Relaxed surfaces of KLaW2O8 (I-4)

Miller indices refer to the conventional cell with roughly a = 5.4 Å, c = 12.1 Å. A slab's termination, or an adsorbate's site, needn't be the most stable one. Unless it was free, the lattice is the bulk crystal's, which may come from another functional.

A (112) slab (4 K, 4 La, 32 O and 8 W atoms), relaxed in r2SCAN with the first 21 atoms held:
48
Lattice="7.1029 0 0 0 7.7278 0 0 0 28.8616" pbc="T T F"
O 6.627 3.448 12.209
O 3.91 2.465 12.61
K 5.001 0 12.822
La 1.45 1.932 12.822
W 5.001 3.864 12.822
W 1.45 5.796 12.822
O 2.394 7.286 13.087
O 2.077 4.306 13.577
O 6.956 6.088 13.563
O 6.475 1.64 14.304
O 5.105 4.279 14.557
O 2.26 1.399 15.155
O 4.526 7.312 15.451
O 1.808 6.328 15.852
W 2.899 0 16.064
W 6.451 1.932 16.064
K 2.899 3.864 16.064
La 6.451 5.796 16.064
O 0.293 3.422 16.329
O 7.078 0.442 16.819
O 4.854 2.224 16.805
O 2.953 1.872 7.886
O 6.639 1.227 8.683
O 1.659 7.053 8.892
K 7.02 3.747 9.336
O 5.976 6.251 9.339
W 3.408 2.07 9.527
O 4.364 3.61 9.594
W 0.08 7.577 9.581
La 3.621 5.971 9.762
O 4.125 0.534 10.196
O 1.911 2.404 10.45
O 1.471 5.46 11.068
O 0.205 0.324 11.32
O 4.36 5.287 11.939
O 4.44 5.53 17.524
O 2.982 0.428 17.795
O 0.053 5.274 18.391
O 2.324 3.16 18.804
La 4.374 2.007 19.149
O 6.692 2.429 19.067
W 0.712 3.847 19.297
W 4.212 5.811 19.283
K 0.634 7.649 19.457
O 2.504 5.889 19.624
O 4.97 7.385 19.811
O 4.779 4.32 20.081
O 0.716 4.13 20.986

A (100) slab (4 K, 4 La, 32 O and 8 W atoms), relaxed in r2SCAN with the first 16 atoms held:
48
Lattice="5.4643 0 0 0 11.92 0 0 0 26.4032" pbc="T T F"
K 2.732 0 11.836
La 0 2.98 11.836
W 2.732 5.96 11.836
W 0 8.94 11.836
O 1.449 4.929 12.531
O 4.204 9.877 12.683
O 3.428 6.991 13.119
O 0.847 8.003 13.095
O 4.769 1.031 13.284
O 1.885 2.043 13.308
O 3.992 3.917 13.72
O 1.283 10.889 13.872
W 0 0 14.568
W 2.732 2.98 14.568
K 0 5.96 14.568
La 2.732 8.94 14.568
O 4.628 0.855 7.993
O 3.363 3.754 8.032
O 1.794 1.228 8.303
O 1.225 10.526 8.376
K 5.207 5.517 8.878
W 2.528 2.654 9.103
W 0.171 11.894 9.073
La 2.748 9.185 9.41
O 1.177 3.624 9.808
O 4.332 10.726 9.779
O 3.544 2.217 10.516
O 2.088 6.963 10.475
O 4.729 7.963 10.53
O 0.56 0.872 10.589
O 4.029 4.968 11.149
O 1.341 9.885 11.106
O 1.391 3.925 15.297
O 4.168 10.928 15.255
O 2.173 6.832 15.814
O 0.644 1.003 15.928
O 3.468 2.003 15.873
O 4.653 8.177 15.887
O 3.864 4.766 16.624
O 1.555 9.584 16.595
La 5.449 3.225 16.993
W 2.561 5.934 17.331
W 0.204 8.614 17.3
K 2.989 11.477 17.526
O 1.507 4.566 18.027
O 0.938 7.188 18.1
O 3.568 6.815 18.41
O 4.833 9.714 18.371

A (101) slab (3 K, 3 La, 24 O and 6 W atoms), relaxed in r2SCAN with the first 21 atoms held:
36
Lattice="5.4643 0 0 -2.7322 6.5564 0 0 0 32.4322" pbc="T T F"
O -1.449 3.632 12.019
O 2.037 5.751 12.344
O 1.885 0.105 12.787
W 2.732 4.279 13.081
O 1.449 3.052 13.284
O 3.992 1.637 13.943
W 2.732 0.432 14.323
O 3.428 4.682 14.678
O 0.847 5.611 15.078
O 1.472 0.93 15.484
K 0 3.141 15.565
La 2.732 5.85 16.807
O 4.016 1.355 16.987
O 2.037 3.474 17.312
O -0.847 4.384 17.755
W 2.732 2.002 18.049
O 1.449 0.775 18.251
O 1.26 5.916 18.911
W 0 4.711 19.29
O 3.428 2.405 19.645
O 0.847 3.334 20.045
O 2.13 0.551 8.019
O 3.25 3.219 8.154
K 0.055 4.579 8.531
W 2.663 1.84 9.072
O 3.964 1.154 10.107
O 1.272 2.406 10.098
La -0.045 1.556 11.876
O -1.272 5.228 20.445
K 0 0.85 20.548
La 2.715 3.616 21.653
O 1.245 5.434 21.975
O 2.215 1.265 22.311
W -0.091 6.168 22.973
O -1.426 4.967 23.136
O 0.564 6.418 24.526

A (123) slab (5 K, 5 La, 40 O and 10 W atoms), relaxed in r2SCAN with the first 27 atoms held:
60
Lattice="7.1029 0 0 -2.1019 12.0365 0 0 0 27.9083" pbc="T T F"
O 3.538 8.086 11.762
O 5.823 1.118 11.983
La 6.451 3.607 12.07
O 3.99 3.151 12.418
O -1.157 11.442 12.476
W 2.899 1.747 12.591
O -0.677 8.083 12.646
O 1.273 2.312 13.069
O 0.693 5.473 13.113
W 4.349 11.923 13.111
O 3.404 10.416 13.257
K 0.797 10.062 13.631
O 3.538 0.644 13.844
O 3.721 5.712 14.065
La 4.349 8.202 14.152
O 1.889 7.746 14.5
O 5.945 4 14.558
O 6.426 0.641 14.727
W 0.797 6.341 14.672
W 4.349 4.48 15.193
O -0.829 6.906 15.151
O -1.409 10.068 15.195
O 3.404 2.974 15.339
K 0.797 2.62 15.713
O 1.436 5.238 15.925
O 1.619 10.307 16.146
La 4.349 0.759 16.233
O 0.661 2.964 7.223
O 1.417 0.545 8.558
W 1.339 2.366 8.685
O 2.935 3.092 8.924
O 2.975 8.396 8.97
K 4.908 1.193 9.348
K 3.287 5.737 9.717
O -1.117 8.455 9.853
O 0.182 2.828 10.025
La -0.689 10.887 10.157
O 4.057 10.663 10.309
W 2.974 9.21 10.492
O 1.158 6.971 10.662
O 1.337 9.916 10.819
O 2.792 0.902 11.032
O 5.721 5.679 10.978
W -0.511 7.271 11.046
O 1.962 0.411 16.614
O 3.805 8.433 16.632
W -1.282 11.032 16.718
O 4.34 5.257 16.815
O 4.204 11.629 17.181
W 2.288 9.102 17.312
O 5.225 2.585 17.591
O 1.356 7.566 17.751
K -1.267 7.405 17.961
O -0.713 9.959 17.966
La 2.194 5.469 18.132
O -0.065 4.754 18.576
O 2.657 9.848 18.807
W 5.549 3.748 18.935
O 4.071 4.71 19.395
O 5.944 2.807 20.3
